Relaxed surfaces of MnCo5Ge3 (P63/mcm)

Miller indices refer to the conventional cell with roughly a = 7.0 Å, c = 5.0 Å. A slab's termination, or an adsorbate's site, needn't be the most stable one. Unless it was free, the lattice is the bulk crystal's, which may come from another functional.

A (10-10) slab with H added as an adsorbate (40 Co, 24 Ge, 1 H and 8 Mn atoms, net moment 5.7 μB), relaxed in r2SCAN with the first 36 atoms held:
73
Lattice="5.0129 6.9525 0 -5.0129 6.9525 0 0 0 24.5235" pbc="T T F"
Ge 1.216 2.07 5.775
Ge -1.216 4.883 5.775
Ge 1.216 9.022 5.775
Ge -1.216 11.836 5.775
Co -1.281 2.433 5.913
Co 1.281 4.519 5.913
Co -1.281 9.386 5.913
Co 1.281 11.472 5.913
Co -2.506 6.953 6.142
Co 2.506 6.953 6.142
Co 0 0 6.171
Co 0 6.953 6.171
Mn -2.506 3.476 7.865
Mn 2.506 3.476 7.865
Mn 0 3.476 7.984
Ge -3.786 5.859 7.973
Ge 1.227 5.859 7.973
Ge -1.227 8.046 7.973
Ge 3.786 8.046 7.973
Mn 0 10.429 7.984
Co -1.273 5.709 8.059
Co 3.74 5.709 8.059
Co -3.74 8.196 8.059
Co 1.273 8.196 8.059
Co -1.253 2.367 9.923
Co 1.253 4.586 9.923
Co -1.253 9.319 9.923
Co 1.253 11.538 9.923
Co 0 0 10.008
Co -2.506 6.953 10.008
Co 0 6.953 10.008
Co 2.506 6.953 10.008
Ge 1.253 2.257 10.112
Ge -1.253 4.695 10.112
Ge 1.253 9.21 10.112
Ge -1.253 11.648 10.112
Ge -3.556 5.769 11.911
Ge 1.361 5.771 11.889
Ge 3.585 8.127 11.894
Ge -1.325 8.155 11.89
Co 0.048 10.415 11.909
Co -2.502 3.481 12.001
Co -0.033 3.496 11.954
Co -2.503 10.4 11.983
Co -1.137 5.844 12.15
Co 4.078 5.856 12.15
Co -4.037 8.05 12.17
Co 1.155 8.083 12.183
Co -1.124 2.204 13.918
Co 1.235 4.725 13.932
Co -1.047 9.175 13.938
Co 1.067 11.643 13.924
Ge -1.342 11.503 14.041
Ge 1.376 2.377 14.079
Ge -1.251 4.551 14.075
Mn -2.457 6.929 14.112
Mn 0.049 6.937 14.142
Mn 2.545 6.935 14.143
Ge 1.36 9.322 14.132
Mn -4.981 6.936 14.178
Co -2.453 3.475 15.841
Co 0.059 3.455 15.846
Co -2.461 10.435 15.928
Co 0.047 10.415 16.009
Co -1.268 5.898 16.123
Co -3.641 7.992 16.125
Co 1.354 7.972 16.15
Ge -3.718 5.535 16.194
Ge 1.212 5.542 16.231
Co 3.724 5.901 16.18
Ge -1.167 8.33 16.238
Ge 3.838 8.367 16.225
H -1.218 11.195 16.824

A (10-10) slab with H added as an adsorbate (40 Co, 24 Ge, 1 H and 8 Mn atoms, net moment 11 μB), relaxed in r2SCAN with the first 36 atoms held:
73
Lattice="5.0129 6.9525 0 -5.0129 6.9525 0 0 0 24.5235" pbc="T T F"
Ge 1.216 2.07 5.775
Ge -1.216 4.883 5.775
Ge 1.216 9.022 5.775
Ge -1.216 11.836 5.775
Co -1.281 2.433 5.913
Co 1.281 4.519 5.913
Co -1.281 9.386 5.913
Co 1.281 11.472 5.913
Co -2.506 6.953 6.142
Co 2.506 6.953 6.142
Co 0 0 6.171
Co 0 6.953 6.171
Mn -2.506 3.476 7.865
Mn 2.506 3.476 7.865
Mn 0 3.476 7.984
Ge -3.786 5.859 7.973
Ge 1.227 5.859 7.973
Ge -1.227 8.046 7.973
Ge 3.786 8.046 7.973
Mn 0 10.429 7.984
Co -1.273 5.709 8.059
Co 3.74 5.709 8.059
Co -3.74 8.196 8.059
Co 1.273 8.196 8.059
Co -1.253 2.367 9.923
Co 1.253 4.586 9.923
Co -1.253 9.319 9.923
Co 1.253 11.538 9.923
Co 0 0 10.008
Co -2.506 6.953 10.008
Co 0 6.953 10.008
Co 2.506 6.953 10.008
Ge 1.253 2.257 10.112
Ge -1.253 4.695 10.112
Ge 1.253 9.21 10.112
Ge -1.253 11.648 10.112
Co 0.064 3.462 11.899
Ge -3.737 5.737 11.905
Ge 1.391 5.743 11.908
Ge -1.325 8.149 11.891
Ge 3.715 8.182 11.917
Co -2.49 10.438 12.006
Co 2.525 10.401 11.994
Co -0.026 10.462 11.971
Co -0.999 5.854 12.185
Co 3.781 5.862 12.177
Co -3.839 8.045 12.166
Co 1.113 8.042 12.178
Co -1.138 9.158 13.939
Co -0.906 2.26 13.974
Co 1.039 4.68 13.951
Co 1.274 11.679 13.957
Ge 1.468 2.372 14.063
Ge -1.338 4.561 14.082
Mn -4.933 6.942 14.148
Ge 1.36 9.351 14.072
Ge -1.214 11.489 14.096
Mn 0.051 6.946 14.179
Mn 2.571 6.937 14.156
Mn -2.448 6.953 14.171
Co -2.393 3.437 15.892
Co -2.489 10.416 15.922
Co 0.073 10.413 15.884
Co 0.059 3.46 16.058
Co 3.775 5.872 16.146
Co 1.381 8.027 16.148
Ge 1.279 5.596 16.226
Co -1.275 5.888 16.186
Co -3.635 7.956 16.21
Ge 3.833 8.303 16.244
Ge -1.115 8.353 16.235
Ge -3.729 5.494 16.278
H 1.353 2.625 16.853

A (10-10) slab with CO added as an adsorbate (1 C, 40 Co, 24 Ge, 8 Mn and 1 O atoms, net moment 4.5 μB), relaxed in r2SCAN with the first 36 atoms held:
74
Lattice="5.0129 6.9525 0 -5.0129 6.9525 0 0 0 24.5235" pbc="T T F"
Ge 1.216 2.07 5.775
Ge -1.216 4.883 5.775
Ge 1.216 9.022 5.775
Ge -1.216 11.836 5.775
Co -1.281 2.433 5.913
Co 1.281 4.519 5.913
Co -1.281 9.386 5.913
Co 1.281 11.472 5.913
Co -2.506 6.953 6.142
Co 2.506 6.953 6.142
Co 0 0 6.171
Co 0 6.953 6.171
Mn -2.506 3.476 7.865
Mn 2.506 3.476 7.865
Mn 0 3.476 7.984
Ge -3.786 5.859 7.973
Ge 1.227 5.859 7.973
Ge -1.227 8.046 7.973
Ge 3.786 8.046 7.973
Mn 0 10.429 7.984
Co -1.273 5.709 8.059
Co 3.74 5.709 8.059
Co -3.74 8.196 8.059
Co 1.273 8.196 8.059
Co -1.253 2.367 9.923
Co 1.253 4.586 9.923
Co -1.253 9.319 9.923
Co 1.253 11.538 9.923
Co 0 0 10.008
Co -2.506 6.953 10.008
Co 0 6.953 10.008
Co 2.506 6.953 10.008
Ge 1.253 2.257 10.112
Ge -1.253 4.695 10.112
Ge 1.253 9.21 10.112
Ge -1.253 11.648 10.112
Co 0.061 3.475 11.907
Ge -3.649 5.763 11.887
Ge 1.464 5.754 11.924
Ge -1.384 8.137 11.891
Ge 3.693 8.156 11.892
Co -0.022 10.446 11.949
Co -2.495 10.433 12.01
Co 2.529 10.379 11.969
Co 3.864 5.837 12.156
Co -0.91 5.868 12.153
Co 1.044 8.043 12.185
Co -3.863 8.066 12.176
Co -0.967 2.235 13.939
Co -1.133 9.146 13.931
Co 1.317 11.652 13.91
Ge -1.325 4.552 14.026
Co 1.054 4.674 13.975
Ge 1.432 2.349 14.107
Mn -4.917 6.933 14.123
Mn 2.598 6.916 14.131
Ge 1.374 9.333 14.101
Ge -1.175 11.478 14.085
Mn -2.421 6.92 14.158
Mn 0.071 6.942 14.19
Co -2.339 3.54 15.919
Co -2.473 10.415 15.879
Co 0.093 10.414 15.883
Co 0.119 3.472 16.049
Co 3.786 5.874 16.13
Co 1.434 8.024 16.147
Ge -3.751 5.516 16.184
Ge 1.367 5.585 16.232
Co -1.178 5.905 16.236
Co -3.606 7.958 16.174
Ge 3.899 8.306 16.199
Ge -1.112 8.378 16.258
C -1.376 4.064 17.349
O -1.227 4.282 18.501

A (10-10) slab with CO added as an adsorbate (1 C, 40 Co, 24 Ge, 8 Mn and 1 O atoms, net moment 4.6 μB), relaxed in r2SCAN with the first 36 atoms held:
74
Lattice="5.0129 6.9525 0 -5.0129 6.9525 0 0 0 24.5235" pbc="T T F"
Ge 1.216 2.07 5.775
Ge -1.216 4.883 5.775
Ge 1.216 9.022 5.775
Ge -1.216 11.836 5.775
Co -1.281 2.433 5.913
Co 1.281 4.519 5.913
Co -1.281 9.386 5.913
Co 1.281 11.472 5.913
Co -2.506 6.953 6.142
Co 2.506 6.953 6.142
Co 0 0 6.171
Co 0 6.953 6.171
Mn -2.506 3.476 7.865
Mn 2.506 3.476 7.865
Mn 0 3.476 7.984
Ge -3.786 5.859 7.973
Ge 1.227 5.859 7.973
Ge -1.227 8.046 7.973
Ge 3.786 8.046 7.973
Mn 0 10.429 7.984
Co -1.273 5.709 8.059
Co 3.74 5.709 8.059
Co -3.74 8.196 8.059
Co 1.273 8.196 8.059
Co -1.253 2.367 9.923
Co 1.253 4.586 9.923
Co -1.253 9.319 9.923
Co 1.253 11.538 9.923
Co 0 0 10.008
Co -2.506 6.953 10.008
Co 0 6.953 10.008
Co 2.506 6.953 10.008
Ge 1.253 2.257 10.112
Ge -1.253 4.695 10.112
Ge 1.253 9.21 10.112
Ge -1.253 11.648 10.112
Co 0.04 3.464 11.943
Ge -3.689 5.767 11.877
Ge 1.429 5.787 11.885
Ge -1.456 8.132 11.901
Ge 3.655 8.127 11.883
Co -0.051 10.452 11.944
Co -2.508 3.48 11.975
Co 2.501 3.469 11.986
Co 3.835 5.817 12.187
Co -0.967 5.856 12.164
Co -3.894 8.068 12.168
Co 0.954 8.069 12.175
Co -1.191 2.215 13.91
Co 1.178 4.748 13.907
Co -1.154 9.19 13.922
Co 1.172 11.701 13.912
Ge 1.263 2.406 14.082
Ge -1.314 4.561 14.071
Mn -2.531 6.958 14.119
Mn 2.504 6.962 14.136
Ge 1.335 9.362 14.085
Ge -1.271 11.544 14.149
Mn 4.987 6.948 14.18
Mn -0.011 6.965 14.169
Co -2.493 3.499 15.91
Co -0.004 3.493 15.863
Co -2.499 10.432 15.872
Co 0.024 10.413 15.884
Co -1.325 5.905 16.148
Co -3.717 8.019 16.129
Co 1.321 8.012 16.143
Ge -3.791 5.546 16.211
Ge 1.201 5.56 16.183
Ge -1.208 8.36 16.238
Co 3.733 5.966 16.287
Ge 3.781 8.399 16.251
C 3.703 5.47 17.96
O 3.692 5.161 19.065

A (10-10) slab with N added as an adsorbate (20 Co, 12 Ge, 4 Mn and 1 N atoms, net moment 0.4 μB), relaxed in RPBE with the first 24 atoms held:
37
Lattice="5.1109 0 0 0 7.0286 0 0 0 24.598" pbc="T T F"
Ge 1.277 2.092 5.779
Ge 3.834 4.936 5.779
Co 3.833 2.45 5.931
Co 1.278 4.578 5.931
Co 0 0 6.153
Co 2.555 0 6.153
Ge 3.833 1.093 7.945
Mn 0 3.514 7.876
Mn 2.555 3.514 7.876
Ge 1.278 5.936 7.945
Co 1.278 1.261 8.113
Co 3.833 5.768 8.113
Co 3.833 2.386 9.874
Co 1.278 4.643 9.874
Co 0 0 10.102
Co 2.555 0 10.102
Ge 1.278 2.297 10.181
Ge 3.833 4.731 10.181
Ge 3.833 1.217 11.917
Ge 1.278 5.811 11.917
Co 0 3.514 11.996
Co 2.555 3.514 11.996
Co 1.278 1.129 12.224
Co 3.833 5.9 12.224
Co 3.803 2.234 14.04
Co 1.253 4.769 14.012
Ge 1.258 2.426 14.138
Ge 3.82 4.581 14.104
Mn 5.083 0.022 14.219
Mn 2.55 7.017 14.194
Co 2.552 3.585 16.081
Co 5.054 3.608 16.084
Co 1.124 1.178 16.186
Ge 1.261 5.753 16.216
Ge 3.718 1.33 16.329
Co 3.818 5.835 16.254
N 3.802 4.261 17.139

A (10-10) slab with C added as an adsorbate (1 C, 40 Co, 24 Ge and 8 Mn atoms, net moment 5.6 μB), relaxed in r2SCAN with the first 36 atoms held:
73
Lattice="5.0129 6.9525 0 -5.0129 6.9525 0 0 0 24.5235" pbc="T T F"
Ge 1.216 2.07 5.775
Ge -1.216 4.883 5.775
Ge 1.216 9.022 5.775
Ge -1.216 11.836 5.775
Co -1.281 2.433 5.913
Co 1.281 4.519 5.913
Co -1.281 9.386 5.913
Co 1.281 11.472 5.913
Co -2.506 6.953 6.142
Co 2.506 6.953 6.142
Co 0 0 6.171
Co 0 6.953 6.171
Mn -2.506 3.476 7.865
Mn 2.506 3.476 7.865
Mn 0 3.476 7.984
Ge -3.786 5.859 7.973
Ge 1.227 5.859 7.973
Ge -1.227 8.046 7.973
Ge 3.786 8.046 7.973
Mn 0 10.429 7.984
Co -1.273 5.709 8.059
Co 3.74 5.709 8.059
Co -3.74 8.196 8.059
Co 1.273 8.196 8.059
Co -1.253 2.367 9.923
Co 1.253 4.586 9.923
Co -1.253 9.319 9.923
Co 1.253 11.538 9.923
Co 0 0 10.008
Co -2.506 6.953 10.008
Co 0 6.953 10.008
Co 2.506 6.953 10.008
Ge 1.253 2.257 10.112
Ge -1.253 4.695 10.112
Ge 1.253 9.21 10.112
Ge -1.253 11.648 10.112
Ge -3.592 5.755 11.888
Ge 1.415 5.766 11.878
Ge -1.411 8.157 11.893
Ge 3.603 8.157 11.885
Co 0.006 10.442 11.882
Co -2.506 3.499 11.989
Co 0.007 3.489 11.953
Co -2.5 10.372 11.991
Co -1.042 5.869 12.149
Co 4.007 5.881 12.152
Co -3.995 8.045 12.173
Co 1.017 8.058 12.163
Co -1.18 2.213 13.939
Co 1.234 4.737 13.912
Co -0.997 9.204 13.939
Co 1.024 11.673 13.923
Ge -1.289 4.552 14.045
Ge 1.401 9.357 14.041
Ge -1.372 11.51 14.004
Ge 1.305 2.408 14.06
Mn -2.503 6.956 14.108
Mn 0.009 6.951 14.133
Mn 2.501 6.953 14.137
Mn 4.998 6.955 14.186
Co -2.514 3.503 15.824
Co 0.015 3.48 15.847
Co 2.55 3.57 15.904
Co -0.007 10.448 15.974
Co -1.32 5.896 16.116
Co -3.686 8.032 16.115
Co 1.3 8.04 16.131
Ge -3.743 5.572 16.187
Ge 1.135 5.585 16.181
Co 3.672 5.9 16.175
Ge -1.223 8.341 16.195
Ge 3.782 8.395 16.265
C -1.212 11.218 16.955

A (10-10) slab (40 Co, 24 Ge and 8 Mn atoms, net moment 8.1 μB), relaxed in r2SCAN with the first 36 atoms held:
72
Lattice="5.0129 6.9525 0 -5.0129 6.9525 0 0 0 24.5235" pbc="T T F"
Ge 1.216 2.07 5.775
Ge -1.216 4.883 5.775
Ge 1.216 9.022 5.775
Ge -1.216 11.836 5.775
Co -1.281 2.433 5.913
Co 1.281 4.519 5.913
Co -1.281 9.386 5.913
Co 1.281 11.472 5.913
Co -2.506 6.953 6.142
Co 2.506 6.953 6.142
Co 0 0 6.171
Co 0 6.953 6.171
Mn -2.506 3.476 7.865
Mn 2.506 3.476 7.865
Mn 0 3.476 7.984
Ge -3.786 5.859 7.973
Ge 1.227 5.859 7.973
Ge -1.227 8.046 7.973
Ge 3.786 8.046 7.973
Mn 0 10.429 7.984
Co -1.273 5.709 8.059
Co 3.74 5.709 8.059
Co -3.74 8.196 8.059
Co 1.273 8.196 8.059
Co -1.253 2.367 9.923
Co 1.253 4.586 9.923
Co -1.253 9.319 9.923
Co 1.253 11.538 9.923
Co 0 0 10.008
Co -2.506 6.953 10.008
Co 0 6.953 10.008
Co 2.506 6.953 10.008
Ge 1.253 2.257 10.112
Ge -1.253 4.695 10.112
Ge 1.253 9.21 10.112
Ge -1.253 11.648 10.112
Ge 1.354 5.727 11.901
Ge -3.616 5.751 11.912
Ge -1.396 8.158 11.912
Ge 3.653 8.176 11.901
Co 0.002 10.428 11.894
Co 0.005 3.49 11.974
Co -2.468 10.409 11.985
Co 2.473 10.441 11.985
Co -1.104 5.86 12.168
Co 3.958 5.868 12.188
Co 1.058 8.033 12.186
Co -3.927 8.052 12.173
Co -1.179 2.227 13.941
Co 1.209 4.718 13.943
Co -0.967 9.222 13.924
Co 0.976 11.632 13.923
Ge 1.322 2.386 14.087
Ge -1.304 4.56 14.076
Ge 1.412 9.33 14.112
Ge -1.395 11.521 14.122
Mn 2.508 6.946 14.174
Mn 5.004 6.949 14.166
Mn -2.504 6.95 14.161
Mn 0.014 6.952 14.165
Co -2.486 3.503 15.886
Co 0.011 3.478 15.852
Co -2.514 10.398 15.917
Co 0.005 10.424 15.96
Co -1.294 5.901 16.144
Co -3.716 7.99 16.15
Ge -3.793 5.538 16.237
Co 3.723 5.911 16.179
Co 1.308 7.998 16.175
Ge -1.209 8.353 16.241
Ge 1.216 5.54 16.27
Ge 3.808 8.371 16.265

A (10-10) slab with F added as an adsorbate (40 Co, 1 F, 24 Ge and 8 Mn atoms, net moment 8.8 μB), relaxed in r2SCAN with the first 36 atoms held:
73
Lattice="5.0129 6.9525 0 -5.0129 6.9525 0 0 0 24.5235" pbc="T T F"
Ge 1.216 2.07 5.775
Ge -1.216 4.883 5.775
Ge 1.216 9.022 5.775
Ge -1.216 11.836 5.775
Co -1.281 2.433 5.913
Co 1.281 4.519 5.913
Co -1.281 9.386 5.913
Co 1.281 11.472 5.913
Co -2.506 6.953 6.142
Co 2.506 6.953 6.142
Co 0 0 6.171
Co 0 6.953 6.171
Mn -2.506 3.476 7.865
Mn 2.506 3.476 7.865
Mn 0 3.476 7.984
Ge -3.786 5.859 7.973
Ge 1.227 5.859 7.973
Ge -1.227 8.046 7.973
Ge 3.786 8.046 7.973
Mn 0 10.429 7.984
Co -1.273 5.709 8.059
Co 3.74 5.709 8.059
Co -3.74 8.196 8.059
Co 1.273 8.196 8.059
Co -1.253 2.367 9.923
Co 1.253 4.586 9.923
Co -1.253 9.319 9.923
Co 1.253 11.538 9.923
Co 0 0 10.008
Co -2.506 6.953 10.008
Co 0 6.953 10.008
Co 2.506 6.953 10.008
Ge 1.253 2.257 10.112
Ge -1.253 4.695 10.112
Ge 1.253 9.21 10.112
Ge -1.253 11.648 10.112
Co 0.008 3.477 11.901
Ge 1.434 5.736 11.936
Ge -3.685 5.781 11.882
Ge -1.432 8.141 11.906
Ge 3.674 8.147 11.898
Co 2.502 3.48 12.015
Co -0.001 10.446 11.964
Co 2.515 10.396 12.016
Co 3.855 5.85 12.158
Co -0.976 5.857 12.163
Co 1.004 8.032 12.158
Co -3.905 8.073 12.172
Co -0.968 2.249 13.939
Co 1.229 11.705 13.933
Co 1.022 4.669 13.984
Co -1.175 9.152 13.961
Ge 1.413 2.368 14.099
Ge -1.369 4.566 14.078
Mn 2.542 6.946 14.126
Ge 1.316 9.355 14.054
Ge -1.254 11.505 14.071
Mn -4.968 6.94 14.181
Mn -2.478 6.942 14.156
Mn 0.023 6.942 14.163
Co -2.473 3.44 15.862
Co -2.431 10.443 15.948
Co 0.046 10.425 15.856
Co -0.004 3.496 16.11
Co 3.747 5.871 16.139
Co 1.347 8.043 16.112
Ge 1.269 5.627 16.217
Co -1.268 5.868 16.167
Co -3.654 7.933 16.19
Ge -1.094 8.31 16.218
Ge 3.764 8.301 16.189
Ge -3.75 5.513 16.274
F 1.346 2.656 17.402

A (10-10) slab with F added as an adsorbate (40 Co, 1 F, 24 Ge and 8 Mn atoms, net moment 8.4 μB), relaxed in r2SCAN with the first 36 atoms held:
73
Lattice="5.0129 6.9525 0 -5.0129 6.9525 0 0 0 24.5235" pbc="T T F"
Ge 1.216 2.07 5.775
Ge -1.216 4.883 5.775
Ge 1.216 9.022 5.775
Ge -1.216 11.836 5.775
Co -1.281 2.433 5.913
Co 1.281 4.519 5.913
Co -1.281 9.386 5.913
Co 1.281 11.472 5.913
Co -2.506 6.953 6.142
Co 2.506 6.953 6.142
Co 0 0 6.171
Co 0 6.953 6.171
Mn -2.506 3.476 7.865
Mn 2.506 3.476 7.865
Mn 0 3.476 7.984
Ge -3.786 5.859 7.973
Ge 1.227 5.859 7.973
Ge -1.227 8.046 7.973
Ge 3.786 8.046 7.973
Mn 0 10.429 7.984
Co -1.273 5.709 8.059
Co 3.74 5.709 8.059
Co -3.74 8.196 8.059
Co 1.273 8.196 8.059
Co -1.253 2.367 9.923
Co 1.253 4.586 9.923
Co -1.253 9.319 9.923
Co 1.253 11.538 9.923
Co 0 0 10.008
Co -2.506 6.953 10.008
Co 0 6.953 10.008
Co 2.506 6.953 10.008
Ge 1.253 2.257 10.112
Ge -1.253 4.695 10.112
Ge 1.253 9.21 10.112
Ge -1.253 11.648 10.112
Co 0.004 3.482 11.898
Ge -3.544 5.773 11.906
Ge 1.336 5.755 11.901
Ge -1.312 8.127 11.891
Ge 3.601 8.157 11.927
Co -2.495 3.469 12.013
Co 2.506 3.513 12.016
Co 0.003 10.394 11.967
Co 1.19 8.05 12.146
Co -1.118 5.825 12.168
Co 4.087 5.862 12.154
Co -4.021 8.052 12.176
Co 1.15 11.702 13.944
Co -1.003 2.277 13.961
Co 1.01 4.694 13.951
Co -1.261 9.154 13.954
Ge 1.365 2.382 14.098
Ge -1.39 4.585 14.105
Mn -0.025 6.954 14.138
Mn 2.485 6.963 14.12
Ge 1.245 9.358 14.054
Ge -1.328 11.514 14.058
Mn -2.513 6.951 14.163
Mn 5.01 6.953 14.193
Co 2.478 10.408 15.843
Co -0.027 10.431 15.854
Co 2.519 3.509 15.974
Co -0.061 3.509 16.112
Co 3.687 5.87 16.129
Co 1.291 8.039 16.099
Ge 1.204 5.629 16.208
Co -1.322 5.897 16.174
Co -3.709 7.946 16.196
Ge -1.149 8.322 16.222
Ge 3.701 8.313 16.191
Ge -3.804 5.518 16.268
F 1.273 2.661 17.418

A (10-10) slab with F added as an adsorbate (40 Co, 1 F, 24 Ge and 8 Mn atoms, net moment 5.5 μB), relaxed in r2SCAN with the first 36 atoms held:
73
Lattice="5.0129 6.9525 0 -5.0129 6.9525 0 0 0 24.5235" pbc="T T F"
Ge 1.216 2.07 5.775
Ge -1.216 4.883 5.775
Ge 1.216 9.022 5.775
Ge -1.216 11.836 5.775
Co -1.281 2.433 5.913
Co 1.281 4.519 5.913
Co -1.281 9.386 5.913
Co 1.281 11.472 5.913
Co -2.506 6.953 6.142
Co 2.506 6.953 6.142
Co 0 0 6.171
Co 0 6.953 6.171
Mn -2.506 3.476 7.865
Mn 2.506 3.476 7.865
Mn 0 3.476 7.984
Ge -3.786 5.859 7.973
Ge 1.227 5.859 7.973
Ge -1.227 8.046 7.973
Ge 3.786 8.046 7.973
Mn 0 10.429 7.984
Co -1.273 5.709 8.059
Co 3.74 5.709 8.059
Co -3.74 8.196 8.059
Co 1.273 8.196 8.059
Co -1.253 2.367 9.923
Co 1.253 4.586 9.923
Co -1.253 9.319 9.923
Co 1.253 11.538 9.923
Co 0 0 10.008
Co -2.506 6.953 10.008
Co 0 6.953 10.008
Co 2.506 6.953 10.008
Ge 1.253 2.257 10.112
Ge -1.253 4.695 10.112
Ge 1.253 9.21 10.112
Ge -1.253 11.648 10.112
Co -0.008 3.48 11.919
Ge -3.709 5.765 11.886
Ge 1.406 5.759 11.917
Ge -1.478 8.145 11.906
Ge 3.656 8.148 11.898
Co 2.488 3.486 12.001
Co 2.502 10.379 12.032
Co -0.012 10.473 11.955
Co 3.81 5.847 12.184
Co -0.996 5.872 12.162
Co -3.941 8.047 12.158
Co 0.94 8.063 12.175
Co -1.157 9.181 13.931
Co 1.219 11.705 13.942
Co -0.99 2.233 13.968
Ge 1.406 2.37 14.031
Co 1.042 4.696 13.975
Ge -1.375 4.583 14.058
Mn 2.519 6.956 14.133
Ge 1.307 9.369 14.1
Ge -1.274 11.512 14.127
Mn -4.986 6.929 14.203
Mn -2.498 6.955 14.167
Mn 0.002 6.958 14.174
Co 2.466 3.444 15.881
Co -2.42 3.484 15.894
Co 0.037 10.436 15.918
Co -0.016 3.483 16.013
Co 1.327 8.046 16.137
Ge 1.224 5.612 16.23
Co -1.293 5.905 16.191
Co 3.686 5.878 16.191
Co -3.693 7.966 16.184
Ge 3.73 8.295 16.225
Ge -1.135 8.356 16.207
Ge -3.773 5.522 16.29
F 1.303 2.665 17.437

A (10-10) slab with F added as an adsorbate (40 Co, 1 F, 24 Ge and 8 Mn atoms, net moment 6.2 μB), relaxed in r2SCAN with the first 36 atoms held:
73
Lattice="5.0129 6.9525 0 -5.0129 6.9525 0 0 0 24.5235" pbc="T T F"
Ge 1.216 2.07 5.775
Ge -1.216 4.883 5.775
Ge 1.216 9.022 5.775
Ge -1.216 11.836 5.775
Co -1.281 2.433 5.913
Co 1.281 4.519 5.913
Co -1.281 9.386 5.913
Co 1.281 11.472 5.913
Co -2.506 6.953 6.142
Co 2.506 6.953 6.142
Co 0 0 6.171
Co 0 6.953 6.171
Mn -2.506 3.476 7.865
Mn 2.506 3.476 7.865
Mn 0 3.476 7.984
Ge -3.786 5.859 7.973
Ge 1.227 5.859 7.973
Ge -1.227 8.046 7.973
Ge 3.786 8.046 7.973
Mn 0 10.429 7.984
Co -1.273 5.709 8.059
Co 3.74 5.709 8.059
Co -3.74 8.196 8.059
Co 1.273 8.196 8.059
Co -1.253 2.367 9.923
Co 1.253 4.586 9.923
Co -1.253 9.319 9.923
Co 1.253 11.538 9.923
Co 0 0 10.008
Co -2.506 6.953 10.008
Co 0 6.953 10.008
Co 2.506 6.953 10.008
Ge 1.253 2.257 10.112
Ge -1.253 4.695 10.112
Ge 1.253 9.21 10.112
Ge -1.253 11.648 10.112
Co 0.051 3.471 11.91
Ge -3.649 5.765 11.879
Ge 1.458 5.777 11.908
Ge -1.438 8.121 11.894
Ge 3.651 8.153 11.894
Co -0.03 10.464 11.946
Co -2.504 10.429 11.996
Co 2.52 10.405 11.98
Co -0.943 5.839 12.169
Co 3.876 5.857 12.169
Co -3.914 8.06 12.169
Co 0.985 8.058 12.169
Co -1.078 2.239 13.919
Co 1.089 4.72 13.919
Co -1.135 9.172 13.911
Co 1.239 11.705 13.916
Ge 1.357 2.395 14.07
Ge -1.326 4.575 14.113
Mn -2.482 6.957 14.107
Ge 1.337 9.367 14.066
Ge -1.233 11.513 14.078
Mn 2.552 6.938 14.211
Mn -4.982 6.952 14.223
Mn 0.018 6.96 14.158
Co 2.525 3.503 15.828
Co 0.025 3.439 15.924
Co 2.516 10.412 15.901
Co 0.029 10.474 15.863
Co -3.633 8.026 16.106
Co 1.268 8.034 16.114
Ge -3.724 5.543 16.244
Ge 1.196 5.529 16.224
Co -1.279 5.931 16.156
Ge -1.198 8.416 16.231
Co 3.705 5.825 16.311
Ge 3.769 8.414 16.302
F 3.83 7.238 17.836

A (10-10) slab with F added as an adsorbate (40 Co, 1 F, 24 Ge and 8 Mn atoms, net moment 8.6 μB), relaxed in r2SCAN with the first 36 atoms held:
73
Lattice="5.0129 6.9525 0 -5.0129 6.9525 0 0 0 24.5235" pbc="T T F"
Ge 1.216 2.07 5.775
Ge -1.216 4.883 5.775
Ge 1.216 9.022 5.775
Ge -1.216 11.836 5.775
Co -1.281 2.433 5.913
Co 1.281 4.519 5.913
Co -1.281 9.386 5.913
Co 1.281 11.472 5.913
Co -2.506 6.953 6.142
Co 2.506 6.953 6.142
Co 0 0 6.171
Co 0 6.953 6.171
Mn -2.506 3.476 7.865
Mn 2.506 3.476 7.865
Mn 0 3.476 7.984
Ge -3.786 5.859 7.973
Ge 1.227 5.859 7.973
Ge -1.227 8.046 7.973
Ge 3.786 8.046 7.973
Mn 0 10.429 7.984
Co -1.273 5.709 8.059
Co 3.74 5.709 8.059
Co -3.74 8.196 8.059
Co 1.273 8.196 8.059
Co -1.253 2.367 9.923
Co 1.253 4.586 9.923
Co -1.253 9.319 9.923
Co 1.253 11.538 9.923
Co 0 0 10.008
Co -2.506 6.953 10.008
Co 0 6.953 10.008
Co 2.506 6.953 10.008
Ge 1.253 2.257 10.112
Ge -1.253 4.695 10.112
Ge 1.253 9.21 10.112
Ge -1.253 11.648 10.112
Ge -3.831 5.788 11.873
Ge 1.231 5.759 11.907
Ge -1.265 8.132 11.914
Ge 3.744 8.125 11.882
Co -2.454 3.414 11.968
Co 0.016 3.575 11.962
Co -2.445 10.329 11.954
Co 0.088 10.483 11.981
Co -1.41 5.819 12.19
Co 3.67 5.813 12.17
Co -3.827 8.09 12.168
Co 1.202 8.072 12.169
Co -0.984 2.216 13.901
Co 1.576 4.714 13.922
Co 1.536 11.725 13.9
Co -0.997 9.17 13.974
Ge 1.477 2.386 14.084
Ge -1.02 4.563 14.109
Mn 0.15 6.944 14.092
Mn -4.863 6.957 14.135
Ge 1.499 9.383 14.06
Ge -0.998 11.523 14.084
Mn -2.354 6.97 14.225
Mn 2.665 6.976 14.154
Co 0.247 3.501 15.848
Co 0.275 10.453 15.826
Co -2.283 3.468 15.92
Co -2.229 10.414 16.025
Co 3.882 5.891 16.144
Co 1.503 8.049 16.109
Ge 1.396 5.621 16.171
Co -1.098 5.91 16.192
Co -3.554 7.988 16.192
Ge -0.91 8.326 16.23
Ge 3.957 8.344 16.192
Ge -3.593 5.552 16.259
F 1.544 2.675 17.425
